Relaxed point defects in LuGaO3 (P63cm)

Each is one defect in a periodic cell, named by the atoms that it adds and removes. Nearby atoms may have rearranged, and its site needn't be the most stable one. Unless it was free, the lattice is the bulk crystal's, which may come from another functional.

One O vacancy (Ga18Lu18O53, charge +2), loosely relaxed in r2SCAN:
89
Lattice="8.9001 5.1385 0 0 10.277 0 0 0 11.6146" pbc="T T T"
Lu 2.963 5.159 0.003
Lu 0.019 10.27 0.004
Lu 5.92 10.267 0.002
Lu 0.001 3.428 0.166
Lu 5.935 3.426 0.442
Lu 0.013 6.863 0.498
Lu 5.918 6.856 0.499
Lu 2.967 8.565 0.491
Lu 2.971 11.976 0.499
O 4.762 5.105 1.283
O 2.066 6.702 1.314
O 5.034 8.717 1.314
O 1.804 10.278 1.314
O 5.067 11.849 1.283
O 7.975 13.878 1.284
O 1.865 3.563 1.394
O 8.086 6.883 1.392
O 7.85 10.113 1.393
O 5.886 6.801 2.932
O 3.035 11.974 2.932
O 8.881 12.057 2.932
O 5.934 3.425 2.956
O 2.967 8.564 2.966
Ga 2.264 3.426 3.179
Ga 4.959 5.115 3.189
Ga 7.77 6.603 3.178
Ga 1.984 6.872 3.189
Ga 4.925 8.56 3.189
Ga 1.994 10.263 3.189
Ga 7.768 10.526 3.18
Ga 4.959 12.013 3.189
Ga 7.885 13.704 3.189
O 3.029 5.159 3.469
O 5.885 10.321 3.468
O 8.888 15.352 3.468
O 1.826 3.28 4.955
O 7.861 7.058 4.953
O 8.117 10.22 4.955
O 5.135 5.135 5.075
O 1.886 6.987 5.054
O 4.874 8.416 5.054
O 2.143 10.293 5.054
O 4.852 12.16 5.075
O 7.812 13.54 5.075
Lu 2.977 5.15 5.815
Lu 0.007 10.263 5.814
Lu 5.919 10.281 5.812
Lu 0.001 3.425 6.276
Lu 5.934 3.427 6.316
Lu 0.006 6.862 6.292
Lu 5.926 6.851 6.291
Lu 2.966 8.565 6.282
Lu 2.971 11.984 6.293
O 0.89 1.588 7.077
O 3.85 3.576 7.094
O 1.147 5.116 7.075
O 7.106 5.157 7.093
O 3.869 6.711 7.086
O 0.911 8.711 7.086
O 6.865 8.714 7.075
O 4.122 10.274 7.085
O 6.847 11.824 7.094
O 0.009 6.862 8.745
O 5.923 6.856 8.744
O 2.971 11.981 8.746
O 5.934 3.428 8.797
O 2.968 8.567 8.775
O 0.001 3.427 8.87
Ga 1.005 1.691 8.967
Ga 3.943 3.424 8.997
Ga 1.002 5.165 8.966
Ga 6.926 5.153 8.996
Ga 3.959 6.861 8.997
Ga 0.995 8.56 8.996
Ga 6.895 8.564 8.966
Ga 3.95 10.277 8.996
Ga 6.933 11.983 8.997
O 2.971 5.151 9.263
O 0.008 10.272 9.264
O 5.925 10.277 9.262
O 1.124 1.805 10.855
O 3.986 3.283 10.893
O 0.842 5.211 10.854
O 6.782 5.186 10.892
O 4.041 6.988 10.893
O 1.064 8.424 10.892
O 6.934 8.402 10.854
O 3.797 10.285 10.893
O 7.035 12.09 10.892

One Lu vacancy (Ga18Lu17O54, charge -3), loosely relaxed in r2SCAN:
89
Lattice="8.9001 5.1385 0 0 10.277 0 0 0 11.6146" pbc="T T T"
Lu 2.904 5.103 0
Lu 8.899 5.213 0.002
Lu 5.998 10.244 -0.001
Lu 2.888 1.755 0.496
Lu 5.934 3.429 0.496
Lu 0.005 6.765 0.495
Lu 6.008 6.902 0.495
Lu 2.968 8.566 0.451
O 4.8 5.167 1.286
O 2.082 6.723 1.307
O 5.006 8.722 1.307
O 1.814 10.253 1.308
O 4.995 11.854 1.286
O 8.007 13.817 1.288
O 2.224 3.602 1.363
O 7.941 6.558 1.361
O 7.636 10.407 1.364
O 5.933 3.427 2.97
O 0.046 6.858 3.018
O 5.906 6.89 3.017
O 2.966 8.565 2.996
O 2.948 11.949 3.018
O -0.001 3.427 3.191
Ga 1.941 3.431 3.158
Ga 4.946 5.164 3.165
Ga 1.986 6.866 3.196
Ga 7.932 6.884 3.157
Ga 4.929 8.567 3.196
Ga 7.927 10.246 3.159
Ga 1.985 10.265 3.196
Ga 4.923 11.981 3.165
Ga 7.931 13.692 3.166
O 2.976 5.184 3.502
O 0.033 10.248 3.502
O 5.889 10.264 3.501
O 1.944 3.289 5.07
O 5.115 5.14 5.06
O 1.898 7.015 5.094
O 7.807 6.953 5.07
O 4.844 8.417 5.094
O 2.157 10.268 5.094
O 8.049 10.321 5.071
O 4.86 12.141 5.06
O 7.824 13.559 5.061
Lu 2.971 5.146 5.798
Lu 0.003 10.272 5.798
Lu 5.926 10.282 5.797
Lu 0.001 3.428 6.202
Lu 2.977 1.719 6.287
Lu 5.933 3.428 6.266
Lu 5.93 6.843 6.286
Lu 2.965 8.566 6.321
Lu 8.894 12.002 6.288
O 0.903 1.58 7.075
O 3.888 3.584 7.071
O 1.148 5.134 7.076
O 7.091 5.123 7.069
O 3.859 6.702 7.095
O 0.906 8.727 7.096
O 6.849 8.708 7.074
O 4.135 10.271 7.095
O 6.822 11.855 7.071
O 0.001 3.43 8.721
O 5.935 3.429 8.726
O 5.921 6.817 8.685
O 3.007 12.001 8.686
O 8.874 12.023 8.686
O 2.967 8.568 8.753
Ga 0.989 1.725 8.977
Ga 3.97 3.419 8.981
Ga 0.982 5.138 8.979
Ga 6.908 5.135 8.98
Ga 3.963 6.836 9.003
Ga 0.969 8.57 9.004
Ga 6.93 8.562 8.977
Ga 3.969 10.295 9.003
Ga 6.924 12.009 8.981
O 3.004 5.106 9.213
O 8.851 5.128 9.213
O 5.946 10.33 9.212
O 1.206 1.691 10.779
O 0.9 5.339 10.781
O 6.794 8.39 10.779
O 4.054 3.269 10.852
O 6.737 5.136 10.852
O 4.019 6.974 10.866
O 1.062 8.451 10.867
O 3.819 10.273 10.865
O 7.01 12.156 10.852

One Lu vacancy (Ga18Lu17O54, charge -2, atomic moments summing to 0.9 μB), relaxed in r2SCAN:
89
Lattice="8.9001 5.1385 0 0 10.277 0 0 0 11.6146" pbc="T T T"
Lu 2.901 1.74 0.49
Lu 5.934 3.427 0.492
Lu 0.007 6.788 0.494
Lu 5.991 6.894 0.493
Lu 2.967 8.568 0.454
O 4.791 5.161 1.288
O 7.957 6.578 1.35
O 2.079 6.72 1.305
O 5.01 8.719 1.306
O 1.811 10.256 1.307
O 5.005 11.849 1.289
O 8.006 13.833 1.29
O 2.205 3.603 1.354
O 7.645 10.386 1.353
O 5.932 3.426 2.966
O 0.032 6.854 2.999
O 5.918 6.881 2.999
O 2.967 8.564 2.989
O 2.949 11.963 3.001
O 0 3.428 3.14
Ga 1.95 3.429 3.169
Ga 4.948 5.158 3.17
Ga 1.984 6.864 3.193
Ga 7.926 6.877 3.168
Ga 4.932 8.565 3.194
Ga 1.983 10.267 3.194
Ga 7.922 10.255 3.168
Ga 4.928 11.985 3.17
Ga 7.923 13.695 3.171
O 2.972 5.171 3.491
O 0.023 10.258 3.491
O 5.901 10.268 3.492
O 1.925 3.286 5.07
O 5.113 5.144 5.059
O 1.897 7.008 5.086
O 7.815 6.97 5.069
O 4.85 8.417 5.087
O 2.153 10.272 5.087
O 8.06 10.305 5.068
O 4.858 12.139 5.061
O 7.827 13.559 5.061
Lu 2.97 5.144 5.799
Lu 0.001 10.274 5.8
Lu 5.928 10.28 5.799
Lu 0.001 3.427 6.228
Lu 2.975 1.717 6.289
Lu 5.933 3.429 6.268
Lu 5.93 6.846 6.287
Lu 2.965 8.566 6.312
Lu 8.896 12 6.286
O 0.901 1.579 7.081
O 3.884 3.583 7.074
O 1.149 5.133 7.077
O 7.09 5.128 7.074
O 3.861 6.703 7.095
O 0.905 8.724 7.094
O 6.849 8.71 7.08
O 4.133 10.271 7.093
O 6.826 11.854 7.074
O 0.002 3.431 8.746
O 5.934 3.43 8.736
O 5.923 6.825 8.7
O 3.001 12 8.698
O 8.88 12.015 8.699
O 2.967 8.568 8.753
Ga 0.989 1.723 8.977
Ga 3.967 3.42 8.982
Ga 0.984 5.137 8.974
Ga 6.909 5.136 8.983
Ga 3.96 6.842 9.001
Ga 0.974 8.569 8.999
Ga 6.932 8.563 8.976
Ga 3.965 10.292 8.999
Ga 6.924 12.007 8.983
O 2.995 5.112 9.224
O 8.857 5.131 9.221
O 5.946 10.321 9.222
O 1.206 1.694 10.79
O 0.896 5.338 10.793
O 6.802 8.387 10.793
O 4.048 3.273 10.859
O 6.741 5.141 10.859
O 4.026 6.977 10.868
O 1.061 8.443 10.866
O 3.814 10.276 10.866
O 7.012 12.15 10.859
Lu 0.006 0.059 11.606
Lu 2.917 5.115 11.61
Lu 5.979 10.248 11.607

One Ga vacancy (Ga17Lu18O54, charge -3), loosely relaxed in r2SCAN:
89
Lattice="8.9001 5.1385 0 0 10.277 0 0 0 11.6146" pbc="T T T"
Lu 0.052 10.277 0.038
Lu 5.924 3.425 0.473
Lu 5.923 6.855 0.474
Lu 8.891 8.561 0.483
Lu 8.892 11.993 0.483
Lu 2.952 8.593 0.616
Lu 2.951 11.959 0.616
O 1.819 10.275 1.146
O 2.01 3.629 1.252
O 4.759 5.139 1.278
O 2.008 6.647 1.252
O 7.974 6.726 1.259
O 5.103 8.734 1.265
O 7.742 10.278 1.28
O 5.102 11.823 1.264
O 7.975 13.828 1.26
O 3.129 1.992 2.884
O 5.928 3.436 2.946
O 5.929 6.84 2.946
O 3.132 8.28 2.883
O 8.894 8.564 2.952
O 8.894 11.988 2.953
Ga 1.997 3.428 3.177
Ga 4.951 5.139 3.18
Ga 1.997 6.847 3.177
Ga 7.891 6.836 3.184
Ga 4.938 8.538 3.182
Ga 7.918 10.277 3.181
Ga 4.938 12.015 3.181
Ga 7.891 13.717 3.185
O 2.98 5.137 3.469
O 8.55 5.138 3.513
O 5.943 10.276 3.465
O 1.878 3.312 5.081
O 5.123 5.14 5.071
O 1.879 6.967 5.08
O 7.812 7.076 5.088
O 4.894 8.417 5.088
O 8.085 10.278 5.068
O 4.895 12.138 5.087
O 7.812 13.48 5.089
O 2.13 10.278 5.244
Lu 0.041 10.278 5.692
Lu 2.974 5.138 5.805
Lu 5.937 10.277 5.788
Lu 2.944 8.602 6.232
Lu 2.944 11.954 6.232
Lu 0.005 3.426 6.294
Lu 0.006 6.852 6.293
Lu 5.948 6.855 6.298
Lu 5.947 13.701 6.298
O 0.875 1.586 7.112
O 3.879 3.584 7.107
O 1.174 5.139 7.105
O 7.111 5.139 7.097
O 3.879 6.694 7.107
O 0.875 8.691 7.112
O 6.837 8.726 7.106
O 4.17 10.278 7.117
O 6.837 11.829 7.106
O 2.964 8.574 8.747
O 2.964 11.983 8.748
O 5.94 6.859 8.753
O 8.893 8.58 8.754
O 8.893 11.977 8.754
O 5.94 13.699 8.754
Ga 0.995 1.72 8.994
Ga 3.951 3.408 8.991
Ga 0.978 5.14 8.986
Ga 6.936 5.14 8.988
Ga 3.951 6.871 8.991
Ga 0.995 8.558 8.994
Ga 6.928 8.567 8.986
Ga 3.949 10.278 9
Ga 6.928 11.99 8.986
O 2.958 5.14 9.268
O 0.012 10.279 9.288
O 5.953 10.279 9.264
O 0.79 5.138 10.846
O 7.007 8.407 10.85
O 1.071 1.902 10.857
O 4.034 3.271 10.866
O 6.729 5.14 10.854
O 4.034 7.006 10.866
O 1.072 8.375 10.857
O 3.82 10.277 10.868
O 7.007 12.148 10.851
Lu 2.947 5.139 11.592
Lu 5.933 10.278 11.589

One Ga vacancy (Ga17Lu18O54, charge -2, atomic moments summing to 0.9 μB), loosely relaxed in r2SCAN:
89
Lattice="8.9001 5.1385 0 0 10.277 0 0 0 11.6146" pbc="T T T"
Lu 0.012 10.278 0.009
Lu 5.927 3.424 0.478
Lu 5.927 6.856 0.479
Lu 8.893 8.562 0.479
Lu 8.894 11.992 0.479
Lu 2.966 8.571 0.607
Lu 2.964 11.982 0.607
O 1.806 10.274 1.164
O 2.017 3.623 1.255
O 4.763 5.139 1.279
O 2.015 6.653 1.255
O 7.982 6.72 1.259
O 5.096 8.732 1.268
O 7.743 10.277 1.278
O 5.094 11.825 1.266
O 7.982 13.834 1.259
O 3.107 1.956 2.885
O 5.929 3.432 2.947
O 5.93 6.844 2.948
O 3.112 8.313 2.884
O 8.895 8.565 2.951
O 8.895 11.989 2.952
Ga 1.99 3.425 3.179
Ga 4.95 5.138 3.181
Ga 1.991 6.849 3.179
Ga 7.894 6.841 3.181
Ga 4.939 8.545 3.184
Ga 7.918 10.277 3.181
Ga 4.938 12.009 3.183
Ga 7.894 13.713 3.182
O 2.974 5.136 3.468
O 8.586 5.139 3.504
O 5.942 10.277 3.467
O 1.883 3.303 5.082
O 5.121 5.14 5.07
O 1.885 6.975 5.081
O 7.814 7.066 5.085
O 4.885 8.419 5.087
O 8.085 10.278 5.071
O 4.885 12.137 5.086
O 7.814 13.491 5.087
O 2.141 10.277 5.21
Lu 0.018 10.278 5.695
Lu 2.971 5.138 5.801
Lu 5.934 10.278 5.793
Lu 0.005 3.424 6.293
Lu 0.005 6.855 6.291
Lu 5.947 6.855 6.294
Lu 2.961 8.573 6.256
Lu 2.961 11.982 6.256
Lu 5.946 13.7 6.293
O 0.891 1.569 7.1
O 3.876 3.58 7.106
O 1.17 5.14 7.105
O 7.112 5.139 7.088
O 3.876 6.697 7.106
O 0.892 8.709 7.099
O 6.837 8.725 7.107
O 4.144 10.278 7.111
O 6.837 11.83 7.107
O 2.966 8.569 8.75
O 2.966 11.987 8.75
O 0 3.428 8.755
O 5.937 3.427 8.754
O -0.001 6.853 8.755
O 5.937 6.853 8.754
Ga 0.997 1.715 8.992
Ga 3.955 3.413 8.997
Ga 0.982 5.14 8.985
Ga 6.93 5.14 8.979
Ga 3.956 6.865 8.997
Ga 0.997 8.564 8.991
Ga 6.926 8.565 8.986
Ga 3.942 10.278 9.004
Ga 6.926 11.993 8.987
O 2.965 5.14 9.269
O 0.005 10.278 9.278
O 5.936 10.279 9.266
O 0.795 5.139 10.846
O 1.081 1.876 10.865
O 4.033 3.268 10.873
O 6.739 5.14 10.854
O 4.034 7.009 10.874
O 1.082 8.402 10.865
O 7.008 8.409 10.851
O 3.794 10.277 10.881
O 7.008 12.146 10.852
Lu 2.951 5.139 11.595
Lu 5.932 10.277 11.592

One interstitial O atom (Ga18Lu18O55, charge -2), loosely relaxed in r2SCAN:
91
Lattice="8.9001 5.1385 0 0 10.277 0 0 0 11.6146" pbc="T T T"
Lu 0.016 10.276 0.037
Lu 5.921 10.277 0.022
Lu 2.949 1.742 0.546
Lu 5.929 6.857 0.536
Lu 2.948 8.534 0.546
Lu 8.895 8.573 0.457
Lu 8.895 11.98 0.457
Lu 5.928 13.696 0.536
O 2.014 3.66 1.226
O 2.014 6.616 1.224
O 7.793 10.276 1.238
O 4.752 5.138 1.293
O 8.01 6.719 1.289
O 5.027 8.72 1.31
O 1.831 10.276 1.343
O 5.026 11.833 1.311
O 8.01 13.834 1.289
O 2.844 1.942 2.877
O 5.946 3.441 2.94
O 5.946 6.834 2.94
O 2.846 8.332 2.88
O 0.015 3.42 2.953
O 0.014 6.854 2.953
Ga 1.941 3.495 3.177
Ga 4.978 5.138 3.201
Ga 1.94 6.779 3.176
Ga 7.9 6.838 3.203
Ga 4.877 8.695 3.218
Ga 2.179 10.276 3.241
Ga 8.052 10.276 3.198
Ga 4.874 11.857 3.218
Ga 7.899 13.714 3.203
O 2.97 5.137 3.47
O 8.841 5.137 3.472
O 6.273 10.272 3.47
O 3.996 10.274 3.644
O 1.879 3.312 5.101
O 5.121 5.138 5.094
O 1.878 6.963 5.1
O 7.827 7.02 5.096
O 4.912 8.319 5.099
O 1.998 10.278 5.147
O 8.203 10.277 5.135
O 4.91 12.233 5.099
O 7.827 13.534 5.096
Lu 5.938 10.276 5.705
Lu 2.972 5.138 5.813
Lu 8.858 5.138 5.804
Lu 2.967 8.57 6.243
Lu 2.968 11.982 6.25
Lu 0.007 3.432 6.327
Lu 0.007 6.845 6.327
Lu 5.938 6.855 6.326
Lu 5.938 13.697 6.325
O 0.908 1.562 7.126
O 3.862 3.567 7.123
O 1.189 5.138 7.147
O 7.095 5.138 7.149
O 3.862 6.71 7.123
O 0.911 8.715 7.125
O 6.827 8.737 7.115
O 4.129 10.275 7.073
O 6.826 11.816 7.114
O 5.933 6.855 8.778
O 2.975 8.575 8.768
O 8.888 8.553 8.783
O 2.975 11.979 8.766
O 8.888 12.003 8.783
O 5.933 13.7 8.778
Ga 0.998 1.706 9.005
Ga 3.961 3.406 9.009
Ga 0.988 5.139 8.996
Ga 6.916 5.138 9.032
Ga 3.96 6.872 9.009
Ga 0.998 8.572 9.004
Ga 6.911 8.569 9.002
Ga 3.945 10.276 9.001
Ga 6.911 11.985 9.002
O 2.992 5.14 9.277
O 8.896 5.139 9.301
O 5.915 10.278 9.291
O 0.808 5.138 10.83
O 1.085 1.846 10.881
O 4.053 3.259 10.885
O 6.754 5.138 10.905
O 4.053 7.017 10.886
O 1.084 8.43 10.88
O 6.98 8.409 10.877
O 3.767 10.276 10.897
O 6.981 12.144 10.877
Lu 2.967 5.138 11.578

One interstitial O atom (Ga18Lu18O55, charge -1, atomic moments summing to 0.9 μB), loosely relaxed in r2SCAN:
91
Lattice="8.9001 5.1385 0 0 10.277 0 0 0 11.6146" pbc="T T T"
Lu 0.016 10.276 0.023
Lu 5.915 10.276 0.029
Lu 2.95 1.74 0.528
Lu 5.928 3.422 0.522
Lu 5.929 6.854 0.523
Lu 2.95 8.535 0.528
Lu 8.895 8.572 0.466
Lu 8.895 11.982 0.466
O 2.024 3.641 1.245
O 2.023 6.635 1.245
O 4.756 5.138 1.293
O 8.004 6.712 1.292
O 5.017 8.714 1.328
O 1.837 10.275 1.315
O 7.766 10.277 1.273
O 5.017 11.839 1.327
O 8.004 13.842 1.294
O 2.844 1.883 2.904
O 5.936 3.438 2.947
O 5.937 6.834 2.948
O 2.844 8.392 2.906
O 0.004 3.425 2.954
O 0.004 6.851 2.955
Ga 1.937 3.481 3.18
Ga 4.962 5.138 3.198
Ga 1.937 6.794 3.18
Ga 7.91 6.844 3.195
Ga 4.857 8.568 3.227
Ga 2.113 10.276 3.201
Ga 8.019 10.276 3.188
Ga 4.856 11.983 3.226
Ga 7.91 13.709 3.197
O 2.965 5.136 3.468
O 8.897 5.138 3.462
O 6.181 10.275 3.5
O 4.108 10.275 3.728
O 1.881 3.307 5.091
O 5.122 5.137 5.086
O 1.881 6.968 5.092
O 7.833 7 5.08
O 4.901 8.293 5.107
O 2.093 10.276 5.099
O 8.154 10.278 5.098
O 4.901 12.26 5.105
O 7.831 13.554 5.081
Lu 5.914 10.276 5.734
Lu 2.973 5.137 5.811
Lu 8.898 5.138 5.799
Lu 2.979 1.727 6.279
Lu 0.001 3.427 6.312
Lu 5.948 3.435 6.331
Lu 5.95 6.839 6.33
Lu 0 6.851 6.313
Lu 2.978 8.55 6.279
O 0.915 1.561 7.109
O 3.87 3.582 7.125
O 1.169 5.139 7.127
O 7.127 5.136 7.131
O 3.87 6.694 7.126
O 0.916 8.715 7.109
O 6.826 8.733 7.108
O 4.127 10.277 7.085
O 6.825 11.819 7.108
O 5.94 3.43 8.778
O 5.94 6.848 8.778
O 2.974 8.568 8.767
O 8.891 8.552 8.774
O 2.974 11.986 8.767
O 8.89 12.005 8.775
Ga 0.997 1.711 8.998
Ga 3.962 3.418 9.007
Ga 0.982 5.139 8.993
Ga 6.93 5.138 9.019
Ga 3.962 6.859 9.008
Ga 0.997 8.567 8.999
Ga 6.914 8.567 9
Ga 3.948 10.277 9.002
Ga 6.914 11.987 9
O 2.974 5.139 9.283
O 0.009 10.278 9.293
O 5.92 10.278 9.289
O 0.797 5.139 10.842
O 1.079 1.854 10.878
O 4.05 3.266 10.882
O 6.76 5.138 10.896
O 4.051 7.01 10.882
O 1.079 8.422 10.879
O 6.982 8.416 10.881
O 3.772 10.276 10.892
O 6.982 12.137 10.882
Lu 2.958 5.138 11.596

One interstitial Lu atom (Ga18Lu19O54, charge +3), loosely relaxed in r2SCAN:
91
Lattice="8.9001 5.1385 0 0 10.277 0 0 0 11.6146" pbc="T T T"
Lu 8.871 5.136 0.025
Lu 2.979 5.136 0.062
Lu 0 3.42 0.545
Lu 5.973 3.472 0.51
Lu 5.972 6.805 0.511
Lu 0.003 6.856 0.543
O 2.13 3.428 1.253
O 4.788 5.138 1.334
O 8.015 6.696 1.337
O 2.131 6.844 1.251
O 5.001 8.608 1.303
O 1.883 10.28 1.297
O 7.709 10.278 1.328
O 5.002 11.948 1.312
O 8.017 13.855 1.339
Lu 3.923 10.275 1.866
O 0.023 3.437 2.946
O 0.026 6.836 2.946
O 5.979 3.484 2.987
O 5.977 6.791 2.988
Ga 2.002 3.405 3.15
Ga 2.004 6.87 3.149
Ga 4.938 5.137 3.226
Ga 7.924 6.88 3.227
O 3.025 8.64 3.19
Ga 7.933 10.276 3.203
O 3.022 11.907 3.201
Ga 7.926 13.671 3.228
Ga 5.035 8.354 3.332
Ga 1.743 10.28 3.286
Ga 5.04 12.196 3.33
O 2.965 5.136 3.413
O 5.773 10.274 3.413
O 8.804 5.138 3.495
O 1.866 3.325 5.027
O 1.87 6.953 5.027
O 5.085 5.138 5.107
O 7.829 7.003 5.099
O 2.022 10.27 5.104
O 8.003 10.277 5.055
O 4.949 12.166 5.15
O 7.83 13.549 5.1
O 4.942 8.387 5.153
Lu 2.94 5.137 5.814
Lu 8.856 5.138 5.884
Lu 5.926 10.275 5.88
Lu 2.946 1.724 6.089
Lu 2.944 8.549 6.109
Lu 8.896 8.577 6.302
Lu 8.898 11.976 6.301
Lu 5.942 3.438 6.361
Lu 5.943 6.838 6.36
O 0.986 1.594 7.103
O 3.815 3.5 7.107
O 1.148 5.139 7.097
O 7.102 5.138 7.136
O 3.817 6.769 7.108
O 0.981 8.683 7.105
O 6.838 8.714 7.124
O 3.999 10.279 7.108
O 6.839 11.838 7.125
O 5.94 3.442 8.759
O 5.941 6.834 8.76
O 8.893 8.577 8.759
O 8.891 11.977 8.76
Ga 0.921 1.716 8.953
Ga 3.974 3.485 8.953
Ga 0.97 5.138 9.008
Ga 6.921 5.138 9.022
Ga 3.975 6.787 8.953
Ga 6.939 8.531 8.991
Ga 0.919 8.561 8.954
Ga 3.976 10.277 8.975
Ga 6.938 12.022 8.992
O 2.973 8.578 9.126
O 2.972 11.974 9.132
O 8.895 5.14 9.248
O 5.913 10.276 9.246
O 2.928 5.137 9.27
O 0.893 1.876 10.839
O 4.156 3.441 10.832
O 4.156 6.831 10.831
O 0.895 8.401 10.838
O 0.827 5.137 10.924
O 6.788 5.137 10.898
O 7.024 8.406 10.878
O 7.022 12.147 10.88
O 3.926 10.275 11.065
Lu 2.903 1.878 11.475
Lu 2.901 8.394 11.474
Lu 6.111 10.275 11.48

One interstitial Lu atom (Ga18Lu19O54, charge +2, atomic moments summing to 0.7 μB), loosely relaxed in r2SCAN:
91
Lattice="8.9001 5.1385 0 0 10.277 0 0 0 11.6146" pbc="T T T"
Lu 8.872 5.138 0.025
Lu 2.98 5.136 0.061
Lu 0.001 3.421 0.548
Lu 5.972 3.471 0.518
Lu 5.97 6.806 0.518
Lu 0.003 6.853 0.546
O 2.13 3.429 1.241
O 2.129 6.843 1.238
O 4.784 5.139 1.329
O 8.018 6.697 1.334
O 4.993 8.616 1.282
O 1.9 10.277 1.264
O 7.709 10.276 1.312
O 4.996 11.939 1.29
O 8.021 13.855 1.333
Lu 3.925 10.276 1.891
O 0.024 3.444 2.947
O 0.025 6.831 2.948
O 5.988 3.5 2.986
O 5.985 6.783 2.986
Ga 2.007 3.401 3.149
Ga 2.006 6.874 3.15
Ga 4.932 5.14 3.228
Ga 7.928 6.888 3.231
O 3.023 8.631 3.203
Ga 7.914 10.278 3.203
O 3.023 11.916 3.211
Ga 7.929 13.665 3.231
Ga 5.037 8.344 3.34
Ga 1.729 10.272 3.284
Ga 5.043 12.212 3.337
O 2.961 5.137 3.415
O 5.79 10.276 3.416
O 8.784 5.138 3.5
O 1.858 3.329 5.037
O 1.863 6.947 5.041
O 5.085 5.138 5.117
O 7.827 7.007 5.111
O 2.015 10.27 5.113
O 8.012 10.275 5.068
O 7.828 13.545 5.113
O 4.948 8.387 5.168
O 4.953 12.165 5.164
Lu 2.937 5.136 5.81
Lu 8.854 5.137 5.881
Lu 5.932 10.276 5.878
Lu 2.941 1.724 6.075
Lu 2.942 8.549 6.094
Lu 8.898 8.579 6.305
Lu 8.898 11.973 6.304
Lu 5.941 3.438 6.366
Lu 5.943 6.837 6.366
O 0.985 1.592 7.102
O 3.812 3.501 7.104
O 1.152 5.138 7.103
O 7.104 5.138 7.139
O 3.815 6.768 7.106
O 0.98 8.684 7.104
O 6.839 8.714 7.125
O 3.998 10.28 7.101
O 6.839 11.838 7.126
O 5.94 3.443 8.757
O 5.942 6.833 8.759
O 8.892 8.575 8.757
O 8.892 11.978 8.76
Ga 0.925 1.716 8.953
Ga 3.971 3.483 8.953
Ga 0.97 5.137 9.01
Ga 6.92 5.137 9.027
Ga 3.973 6.789 8.954
Ga 6.94 8.531 8.993
Ga 0.923 8.56 8.954
Ga 3.976 10.277 8.968
Ga 6.939 12.021 8.994
O 2.969 8.568 9.122
O 2.968 11.984 9.126
O 8.894 5.139 9.248
O 5.925 10.276 9.239
O 2.929 5.136 9.271
O 0.892 1.878 10.838
O 4.163 3.441 10.832
O 4.162 6.831 10.832
O 0.893 8.4 10.839
O 0.825 5.137 10.922
O 6.786 5.138 10.902
O 7.025 8.399 10.88
O 7.023 12.153 10.881
O 3.928 10.276 11.038
Lu 2.903 1.877 11.469
Lu 2.906 8.397 11.472
Lu 6.11 10.274 11.472

One interstitial Ga atom (Ga19Lu18O54, charge +3), loosely relaxed in r2SCAN:
91
Lattice="8.9001 5.1385 0 0 10.277 0 0 0 11.6146" pbc="T T T"
Lu 2.981 5.138 0.042
Lu 8.859 5.139 0.003
Lu 0.004 3.427 0.511
Lu 0.004 6.85 0.51
Lu 5.948 6.846 0.499
Lu 5.949 13.708 0.499
O 2.146 3.412 1.237
O 2.147 6.866 1.239
O 2.048 10.278 1.192
O 4.804 5.139 1.314
O 8.008 6.699 1.313
O 4.887 8.819 1.286
O 7.711 10.277 1.297
O 4.886 11.732 1.289
O 8.008 13.856 1.313
Ga 3.822 10.275 1.823
O 0.036 3.44 2.916
O 0.036 6.833 2.915
O 5.94 6.881 2.919
O 5.941 13.67 2.919
Ga 2.006 3.399 3.117
Ga 2.006 6.875 3.116
O 3.068 8.779 3.102
O 3.064 11.78 3.1
Ga 4.941 5.138 3.187
Ga 7.922 6.887 3.192
Ga 7.941 10.276 3.181
Ga 7.923 13.665 3.192
Ga 5.03 8.479 3.304
Ga 1.826 10.28 3.317
Ga 5.028 12.073 3.303
O 2.957 5.137 3.376
O 8.871 5.138 3.432
O 5.888 10.275 3.442
O 1.921 3.266 4.983
O 5.117 5.139 5.045
O 1.921 7.014 4.981
O 8.062 10.278 5.041
O 7.829 6.995 5.055
O 4.916 8.405 5.134
O 2.056 10.279 5.148
O 4.914 12.148 5.132
O 7.83 13.56 5.054
Lu 2.962 5.139 5.756
Lu 8.864 5.139 5.849
Lu 5.956 10.277 5.852
Lu 2.961 1.719 6.199
Lu 2.963 8.559 6.196
Lu 0.013 3.438 6.26
Lu 5.945 3.434 6.321
Lu 0.013 6.84 6.261
Lu 5.946 6.844 6.323
O 0.945 1.595 7.088
O 3.842 3.552 7.081
O 1.176 5.14 7.058
O 7.096 5.138 7.112
O 3.841 6.727 7.081
O 0.947 8.684 7.088
O 6.866 8.701 7.089
O 4.064 10.277 7.094
O 6.865 11.855 7.089
O 5.947 3.438 8.742
O 0.001 3.454 8.744
O 0 6.828 8.743
O 5.948 6.842 8.742
Ga 0.913 1.724 8.939
Ga 3.981 3.491 8.938
Ga 3.982 6.788 8.937
Ga 0.913 8.557 8.938
Ga 4 10.279 8.934
O 2.961 1.735 9.034
Ga 0.988 5.14 8.983
Ga 6.912 5.139 9.011
O 2.961 8.546 9.036
Ga 6.953 8.543 8.971
Ga 6.952 12.014 8.971
O 8.877 5.141 9.238
O 5.971 10.279 9.202
O 2.943 5.141 9.259
O 0.901 1.869 10.822
O 4.151 3.418 10.827
O 4.151 6.859 10.826
O 0.9 8.41 10.821
O 3.927 10.278 10.846
O 0.844 5.139 10.91
O 6.762 5.139 10.91
O 7.007 8.404 10.873
O 7.006 12.151 10.874
Lu 2.915 1.818 11.469
Lu 2.914 8.458 11.468
Lu 6.06 10.277 11.475
